Relaxed structures from a DFT study of the reaction O-GaMe2* + O3 → O-GaMe(CH2-OOOH)* (oxidant's insertion; following O-H* + GaMe3 → O-GaMe2* + CH4; the grafted Ga is bonded to one O and one OH of the surface) on α-cristobalite SiO2(101) with 4.9 single silanols per nm²

They can include metastable forms and reference structures, such as a clean host or a free molecule. Learned potentials proposed many of the starting structures, and made any amorphous part.

A slab (C2GaH21O67Si32), relaxed in r2SCAN+rVV10 with the first 40 atoms held:
123
Lattice="12.8567 0 0 -2.0524 12.6918 0 0 0 25" pbc="T T F"
H 7.08 2.814 6
H 3.353 5.987 6
H -0.375 9.16 6
H 8.755 12.333 6
H 1.73 0.184 6.474
H 10.859 3.357 6.474
H 7.132 6.53 6.474
H 3.405 9.703 6.474
O 5.86 1.102 7.332
O 2.133 4.275 7.332
O 11.262 7.448 7.332
O 7.535 10.621 7.332
Si 6.589 2.542 7.355
Si 2.862 5.715 7.355
Si -0.866 8.888 7.355
Si 8.264 12.061 7.355
Si 2.254 0.294 7.843
O 9.266 0.518 7.774
Si 11.383 3.467 7.843
O 5.539 3.691 7.774
Si 7.656 6.64 7.843
O 1.812 6.864 7.774
Si 3.929 9.813 7.843
O 10.942 10.037 7.774
O 0 2.816 7.898
O 9.129 5.989 7.898
O 5.402 9.162 7.898
O 1.675 12.335 7.898
Si 5.232 0.017 8.345
O 2.383 1.84 8.29
Si 1.505 3.19 8.345
O 11.512 5.013 8.29
Si 10.634 6.363 8.345
O 7.785 8.186 8.29
Si 6.907 9.536 8.345
O 4.058 11.358 8.29
O 7.806 2.577 8.414
O 4.078 5.75 8.414
O 0.351 8.923 8.414
O 9.48 12.096 8.414
Si 9.105 1.718 8.855
O 10.407 2.673 8.867
Si 5.378 4.893 8.856
O 6.681 5.848 8.864
Si 1.651 8.065 8.852
O 2.953 9.021 8.863
Si 10.779 11.239 8.854
O -0.775 12.194 8.863
O 5.212 0.663 9.834
O 1.494 3.841 9.811
O 10.658 7.002 9.826
O 6.976 10.185 9.813
O 1.473 7.484 10.35
O 8.906 1.141 10.355
O 5.197 4.335 10.364
O 10.583 10.673 10.355
O 5.499 8.488 11.169
Si 6.283 9.903 11.229
Si 4.559 0.425 11.295
O 0.118 2.17 11.313
Si 0.868 3.607 11.273
O 9.259 5.305 11.255
Si 10.004 6.744 11.273
O 1.718 11.705 11.253
O 5.241 11.1 11.529
O -0.171 4.8 11.609
O 8.961 7.933 11.607
O 3.585 1.634 11.725
Si 9.407 1.316 11.887
Si 5.688 4.541 11.897
Si 1.95 7.709 11.882
Si 11.073 10.853 11.889
O 10.887 0.722 12.093
O 7.162 3.932 12.127
O 3.43 7.111 12.134
O -0.317 10.226 12.11
O 2.071 9.274 12.246
O 9.5 2.872 12.304
O 2.081 3.718 12.321
O 5.809 6.109 12.28
Si 4.978 7.486 12.342
O -1.656 12.412 12.304
O 5.769 0.396 12.387
Si 12.425 1.106 12.415
Si 8.711 4.277 12.391
O 11.164 6.799 12.399
O 7.414 9.931 12.383
Si 1.222 10.647 12.393
Si 8.741 9.069 12.743
Si 5.028 12.21 12.676
O 8.366 0.481 12.827
Si 3.339 2.826 12.814
Si -0.373 5.93 12.754
O 0.906 6.918 12.833
O 10.012 10.061 12.826
O 4.661 3.765 12.866
O 5.234 8.255 13.768
O 1.463 11.309 13.83
O -0.279 1.755 13.893
O 8.933 4.964 13.852
H 6.128 8.157 14.127
H 5.029 10.44 14.071
O 4.687 11.352 14.066
O 2.852 2.313 14.245
H 9.834 4.918 14.199
O -0.724 5.231 14.182
O 8.372 8.362 14.164
H 0.534 1.563 14.382
H -0.257 4.422 14.416
H 8.779 7.512 14.361
H 0.202 12.095 14.636
H 3.269 1.779 14.949
H 5.415 1.023 15.101
H 2.911 8.695 15.134
Ga 2.763 11.226 15.178
O -0.247 12.524 15.416
C 5.028 0.369 15.892
C 2.954 9.449 15.919
O 3.76 0.875 16.28
O 0.741 12.384 16.384
H 3.888 9.328 16.467
H 2.128 9.278 16.611
H 5.706 0.394 16.749
